Relaxed structures: P41212 TeO2(110) on P-3m1 Sm2O2S(0001)

1 cell of TeO2(110) on 4 of Sm2O2S(0001), with [1-10] along [1-100]; the film is strained by +2.4% and −0.2% in the plane and −0.5% along its normal. The learned potential PET-MAD placed the film on the substrate, for up to three pairs of terminations. DFT then relaxed up to 6 Å on each side of the interface, with the rest of the substrate held and the rest of the film rigid, and the same atoms of each slab alone.

The interface (72 O, 12 S, 24 Sm and 24 Te atoms), relaxed in r2SCAN+rVV10:
132
Lattice="0 6.741 0 -7.7838 0 0 0 0 56" pbc="T T F"
O -3.893 2.246 7.608
O -0.001 2.246 7.608
O -5.838 5.616 7.608
O -1.946 5.616 7.608
Sm -5.839 1.122 8.163
Sm -1.947 1.122 8.163
Sm -3.893 4.492 8.163
Sm -0.001 4.492 8.163
S -3.894 0.001 10.012
S -0.002 0.001 10.012
S -5.84 3.371 10.012
S -1.948 3.371 10.012
Sm -3.896 2.245 11.859
Sm -0.004 2.245 11.859
Sm -5.842 5.616 11.859
Sm -1.95 5.616 11.859
O -5.838 1.123 12.395
O -1.946 1.123 12.395
O -3.892 4.494 12.395
O 0 4.494 12.395
O -3.892 2.247 14.13
O 0 2.247 14.13
O -5.838 5.617 14.13
O -1.946 5.617 14.13
Sm -5.838 1.123 14.733
Sm -1.946 1.123 14.733
Sm -3.892 4.494 14.733
Sm 0 4.494 14.733
S -3.892 0 16.622
S 0 0 16.622
S -5.838 3.37 16.622
S -1.946 3.37 16.622
Sm -3.892 2.247 18.512
Sm 0 2.247 18.512
Sm -5.838 5.617 18.512
Sm -1.946 5.617 18.512
O -5.838 1.123 19.114
O -1.946 1.123 19.114
O -3.892 4.494 19.114
O 0 4.494 19.114
O -3.892 2.247 20.85
O 0 2.247 20.85
O -5.838 5.617 20.85
O -1.946 5.617 20.85
Sm -5.839 1.12 21.448
Sm -3.884 4.495 21.447
Sm -0.006 4.499 21.448
Sm -1.945 1.125 21.455
S -5.821 3.389 23.299
S -1.956 3.378 23.343
S -0.027 6.733 23.339
S -3.864 6.718 23.369
Sm -7.705 2.312 25.126
Sm -3.925 2.209 25.221
Sm -5.877 5.646 25.201
Sm -1.97 5.571 25.398
O -5.882 1.123 25.751
O -3.982 4.409 25.825
O -7.758 4.497 25.814
O -1.836 1.248 25.868
O -2.501 6.166 27.612
O -3.665 2.074 27.693
Te -1.922 1.102 28.098
Te -4.297 3.785 28.502
O -2.72 3.753 29.48
O -5.556 2.964 29.597
O -2.314 0.69 30.018
O -7.278 6.621 29.976
O -0.26 2.418 30.852
Te -0.759 0.312 31.203
O -1.235 5.038 31.301
Te -6.643 3.502 31.435
Te -4.81 0.357 31.65
Te -2.647 3.84 31.582
O -4.152 4.976 31.566
O -5.388 2.26 32.158
O -3.357 0.69 32.807
O -6.16 6.472 32.814
O -7.349 3.36 33.407
O -2.396 4.199 33.623
O -1.382 1.695 34.47
O -0.396 5.787 34.469
Te -0.89 3.743 34.682
Te -6.723 0.21 34.848
Te -2.839 0.531 34.847
Te -4.78 3.739 35.044
O -4.242 1.704 35.301
O -5.324 5.774 35.303
O -6.212 3.235 36.178
O -3.347 4.235 36.181
O -7.229 0.002 36.889
O -2.332 0.742 36.888
O -0.396 2.416 37.831
O -1.382 5.066 37.831
Te -0.89 0.373 38.044
Te -6.723 3.581 38.209
Te -2.839 3.901 38.208
Te -4.78 0.369 38.405
O -5.324 2.403 38.664
O -4.242 5.074 38.662
O -3.347 0.865 39.542
O -6.212 6.605 39.539
O -7.229 3.373 40.25
O -2.332 4.113 40.249
O -1.382 1.695 41.192
O -0.396 5.787 41.192
Te -0.89 3.743 41.405
Te -6.723 0.21 41.571
Te -2.839 0.531 41.569
Te -4.78 3.739 41.766
O -4.242 1.704 42.023
O -5.324 5.774 42.025
O -6.266 3.272 42.851
O -3.428 4.177 43.014
O -7.266 0.045 43.596
O -2.328 0.865 43.61
O -1.411 5.131 44.46
O -0.311 2.47 44.734
Te -0.914 0.385 44.793
Te -6.593 3.607 44.911
Te -2.761 3.909 45.033
Te -4.571 0.399 45.156
O -5.168 2.417 45.223
O -4.127 5.079 45.582
O -6.214 0.004 46.338
O -3.264 0.889 46.311
O -6.711 3.631 47.034
O -1.851 4.076 47.01
O -0.418 1.53 47.837
Te -6.676 0.46 48.136
Te -0.438 3.666 48.136
O -7.676 5.694 48.6

The strained slab of P41212 TeO2(110) alone (48 O and 24 Te atoms), relaxed in r2SCAN+rVV10:
72
Lattice="0 6.741 0 -7.7838 0 0 0 0 34.56" pbc="T T F"
O -3.713 1.79 6.941
Te -2.76 0.265 7.375
Te -4.302 3.818 7.384
O -4.284 5.95 7.634
O -5.703 3.425 8.508
O -2.8 3.893 8.482
O -2.313 0.691 9.173
O -7.186 6.617 9.154
O -0.242 2.411 9.94
Te -0.672 0.335 10.341
O -1.252 5.062 10.326
Te -6.658 3.568 10.493
Te -2.679 3.873 10.599
Te -4.792 0.349 10.706
O -4.159 5.024 10.784
O -5.336 2.33 11.048
O -3.377 0.745 11.892
O -6.186 6.554 11.877
O -7.302 3.337 12.496
O -2.361 4.159 12.654
O -1.369 1.683 13.532
O -0.383 5.775 13.531
Te -0.877 3.731 13.744
Te -6.709 0.198 13.91
Te -2.826 0.519 13.909
Te -4.767 3.727 14.106
O -4.229 1.692 14.363
O -5.31 5.762 14.365
O -6.199 3.223 15.24
O -3.334 4.223 15.243
O -2.319 0.73 15.95
O -7.216 6.731 15.951
O -0.383 2.404 16.893
O -1.369 5.054 16.893
Te -0.877 0.361 17.105
Te -6.709 3.569 17.271
Te -2.826 3.889 17.27
Te -4.767 0.357 17.467
O -5.31 2.391 17.726
O -4.229 5.062 17.724
O -3.334 0.853 18.605
O -6.199 6.593 18.601
O -7.216 3.361 19.312
O -2.319 4.101 19.311
O -1.369 1.683 20.254
O -0.383 5.775 20.254
Te -0.877 3.731 20.467
Te -6.709 0.198 20.633
Te -2.826 0.519 20.631
Te -4.767 3.727 20.828
O -4.229 1.692 21.085
O -5.31 5.762 21.087
O -6.253 3.26 21.913
O -3.415 4.165 22.076
O -7.253 0.033 22.657
O -2.315 0.853 22.672
O -1.398 5.119 23.522
O -0.298 2.458 23.796
Te -0.901 0.373 23.855
Te -6.58 3.595 23.973
Te -2.748 3.897 24.096
Te -4.558 0.387 24.218
O -5.155 2.405 24.285
O -4.114 5.067 24.644
O -3.251 0.877 25.372
O -6.201 6.734 25.4
O -6.698 3.619 26.096
O -1.838 4.064 26.072
O -0.405 1.518 26.899
Te -6.663 0.448 27.198
Te -0.425 3.654 27.198
O -7.663 5.682 27.662

The interface (72 O, 12 S, 24 Sm and 24 Te atoms), relaxed in r2SCAN+rVV10:
132
Lattice="0 6.741 0 -7.7838 0 0 0 0 56" pbc="T T F"
O -3.893 2.246 7.535
O -0.001 2.246 7.535
O -5.838 5.616 7.535
O -1.946 5.616 7.535
Sm -5.839 1.122 8.091
Sm -1.947 1.122 8.091
Sm -3.893 4.492 8.091
Sm -0.001 4.492 8.091
S -3.894 0.001 9.94
S -0.002 0.001 9.94
S -5.84 3.371 9.94
S -1.948 3.371 9.94
Sm -3.896 2.245 11.786
Sm -0.004 2.245 11.786
Sm -5.842 5.616 11.786
Sm -1.95 5.616 11.786
O -5.838 1.123 12.322
O -1.946 1.123 12.322
O -3.892 4.494 12.322
O 0 4.494 12.322
O -3.892 2.247 14.057
O 0 2.247 14.057
O -5.838 5.617 14.057
O -1.946 5.617 14.057
Sm -5.838 1.123 14.66
Sm -1.946 1.123 14.66
Sm -3.892 4.494 14.66
Sm 0 4.494 14.66
S -3.892 0 16.55
S 0 0 16.55
S -5.838 3.37 16.55
S -1.946 3.37 16.55
Sm -3.892 2.247 18.439
Sm 0 2.247 18.439
Sm -5.838 5.617 18.439
Sm -1.946 5.617 18.439
O -5.838 1.123 19.042
O -1.946 1.123 19.042
O -3.892 4.494 19.042
O 0 4.494 19.042
O -3.892 2.247 20.777
O 0 2.247 20.777
O -5.838 5.617 20.777
O -1.946 5.617 20.777
Sm -5.839 1.127 21.377
Sm -1.949 1.126 21.372
Sm -7.779 4.49 21.379
Sm -3.898 4.493 21.381
S -1.932 3.359 23.228
S -3.952 0.035 23.255
S -5.85 3.353 23.319
S -7.735 6.72 23.271
Sm -2.041 5.671 24.98
Sm -0.024 2.153 25.156
Sm -3.816 2.306 25.206
Sm -5.844 5.544 25.327
O -3.861 4.588 25.645
O -1.91 1.086 25.665
O -0.164 4.41 25.706
O -5.846 1.066 25.929
O -4.132 2.425 27.452
O -7.189 2.679 27.647
O -6.492 5.455 27.68
Te -0.241 4.455 27.893
Te -5.577 1.515 28.081
O -0.166 4.395 29.843
O -2.221 1.326 29.906
O -5.143 2.363 29.893
O -2.972 3.869 30.733
O -4.33 6.544 30.704
Te -3.582 1.863 30.977
Te -1.537 4.944 31.309
Te -5.567 5.358 31.388
Te -7.657 1.864 31.564
O -7.062 6.469 31.553
O -0.419 3.716 32.245
O -1.211 1.202 32.717
O -6.161 2.159 32.685
O -2.389 4.837 33.331
O -5.183 5.619 33.307
O -3.25 0.498 34.326
O -4.235 3.147 34.326
Te -3.744 5.196 34.539
Te -1.792 1.662 34.705
Te -5.692 1.983 34.703
Te -7.634 5.191 34.9
O -0.393 0.485 35.159
O -7.096 3.156 35.157
O -1.282 4.687 36.034
O -6.2 5.687 36.038
O -2.299 1.454 36.745
O -5.186 2.195 36.744
O -3.25 3.868 37.687
O -4.235 6.518 37.687
Te -3.744 1.825 37.9
Te -1.792 5.033 38.066
Te -5.692 5.353 38.064
Te -7.634 1.821 38.261
O -0.393 3.856 38.52
O -7.096 6.527 38.518
O -1.282 1.316 39.395
O -6.2 2.317 39.399
O -2.299 4.825 40.106
O -5.186 5.565 40.106
O -3.25 0.498 41.048
O -4.235 3.147 41.048
Te -3.744 5.196 41.261
Te -1.792 1.662 41.427
Te -5.692 1.983 41.425
Te -7.634 5.191 41.623
O -0.393 0.485 41.881
O -7.096 3.156 41.879
O -1.26 4.742 42.805
O -6.183 5.607 42.77
O -2.361 1.452 43.454
O -5.214 2.261 43.452
O -3.274 3.925 44.346
O -4.287 6.583 44.437
Te -3.782 1.89 44.638
Te -1.82 5.071 44.804
Te -5.734 5.424 44.853
Te -7.498 1.924 44.973
O -7.178 6.587 45.12
O -0.465 3.899 45.354
O -6.153 2.314 46.134
O -1.208 1.357 46.174
O -2.536 4.849 46.855
O -5.284 5.741 46.928
O -3.321 0.861 47.748
Te -3.749 5.707 47.975
Te -1.48 1.542 48.074
O -0.822 0.026 48.787

The strained slab of P41212 TeO2(110) alone (48 O and 24 Te atoms), relaxed in r2SCAN+rVV10:
72
Lattice="0 6.741 0 -7.7838 0 0 0 0 34.56" pbc="T T F"
O -5.472 3.092 6.514
Te -6.13 1.628 7.302
Te -0.571 4.234 7.392
O -0.141 2.346 7.663
O -2.096 4.223 8.429
O -7.144 5.111 8.474
O -2.96 0.941 9.208
O -5.773 1.872 9.169
O -5.05 6.066 9.989
O -3.986 3.38 10.26
Te -4.296 1.3 10.371
Te -2.539 4.533 10.514
Te -6.389 4.889 10.55
Te -0.581 1.323 10.709
O -1.118 3.359 10.915
O -0.036 6.043 11.003
O -1.995 0.892 11.888
O -6.961 1.813 11.881
O -5.832 5.17 12.531
O -2.979 4.385 12.582
O -3.937 0.062 13.523
O -4.923 2.711 13.523
Te -4.432 4.76 13.736
Te -2.48 1.226 13.902
Te -6.38 1.547 13.9
Te -0.538 4.755 14.097
O -1.081 0.049 14.356
O 0 2.72 14.354
O -1.97 4.251 15.231
O -6.888 5.252 15.235
O -2.987 1.018 15.942
O -5.874 1.759 15.941
O -3.937 3.432 16.884
O -4.923 6.082 16.884
Te -4.432 1.389 17.097
Te -2.48 4.597 17.263
Te -6.38 4.917 17.261
Te -0.538 1.385 17.458
O -1.081 3.42 17.717
O 0 6.091 17.715
O -1.97 0.88 18.593
O -6.888 1.881 18.596
O -2.987 4.389 19.303
O -5.874 5.129 19.302
O -3.937 0.062 20.245
O -4.923 2.711 20.245
Te -4.432 4.76 20.458
Te -2.48 1.226 20.624
Te -6.38 1.547 20.622
Te -0.538 4.755 20.82
O -1.081 0.049 21.078
O 0 2.72 21.076
O -1.948 4.306 22.002
O -6.871 5.171 21.967
O -5.901 1.825 22.649
O -3.049 1.016 22.651
O -3.961 3.489 23.543
O -4.975 6.147 23.634
Te -4.469 1.454 23.835
Te -2.508 4.635 24.001
Te -6.421 4.988 24.05
Te -0.402 1.488 24.17
O -0.082 6.151 24.317
O -1.153 3.463 24.551
O -6.841 1.878 25.331
O -1.895 0.921 25.371
O -3.224 4.413 26.052
O -5.971 5.305 26.125
O -4.009 0.425 26.945
Te -4.437 5.271 27.172
Te -2.168 1.106 27.27
O -1.51 6.331 27.984
